Computed properties of SrPbPCl (Pmm2)

The formula and the starting structure were drawn at random, so another structure may well be more stable.

How was it computed?
Structure relaxed by rev-vdW-DF2 in the program Quantum ESPRESSO. Also run on that structure: the hybrid HSE06@PBE (GPAW) and r2SCAN (VASP).

Computing times, on virtual CPUs of a shared server
Method | k-points | One run
rev-vdW-DF2 (Quantum ESPRESSO) | 7×6×4 | 2.9 min on 2 CPUs
r2SCAN (VASP) | 7×6×4 | not given
HSE06@PBE (GPAW) | 4×3×2 | not given
One run is the wall time to compute the 4-atom cell from scratch, at fixed geometry with those k-points, plus any analysis of its bands, orbitals and charges, which differs between methods.

A machine-learned potential finds that this structure, once disturbed, distorts and gains at least 372 meV per atom. The HSE06@PBE k-mesh misses a band edge, which was reached by a step of 0.52 eV along the rev-vdW-DF2 bands. Spin-orbit coupling is left out of the properties listed below, though the crystal holds Pb. The formation energy's elemental references include orthorhombic P.

Where are the atoms?
data_SrPbPCl
_symmetry_space_group_name_H-M 'Pmm2'
_symmetry_Int_Tables_number 25
_cell_length_a 4.184
_cell_length_b 4.994
_cell_length_c 7.459
_cell_angle_alpha 90
_cell_angle_beta 90
_cell_angle_gamma 90
loop_
_atom_site_label
_atom_site_fract_x
_atom_site_fract_y
_atom_site_fract_z
P1 0 0.5 0.6682
Cl1 0.5 0 0.2098
Sr1 0 0 0.4587
Pb1 0.5 0.5 0.8995

What is known of its stability?
At 0 K, local-orbital rev-vdW-DF2 in the program CP2K finds it unstable, with imaginary vibration at the zone centre (down to 30i cm⁻¹).

What does the calculation predict?
Band gap (eV): rev-vdW-DF2 gives 0.31, HSE06@PBE gives 0.89, r2SCAN gives 0.52
Formation energy (eV/atom): rev-vdW-DF2 gives −0.940
Volume per atom (Å³): rev-vdW-DF2 gives 38.96

In rev-vdW-DF2 the gap is indirect; the conduction edge is mainly Pb p. Local-orbital vdW-DF-C09 in the program SIESTA has no result, as its cell changes shape by over a third as it relaxes.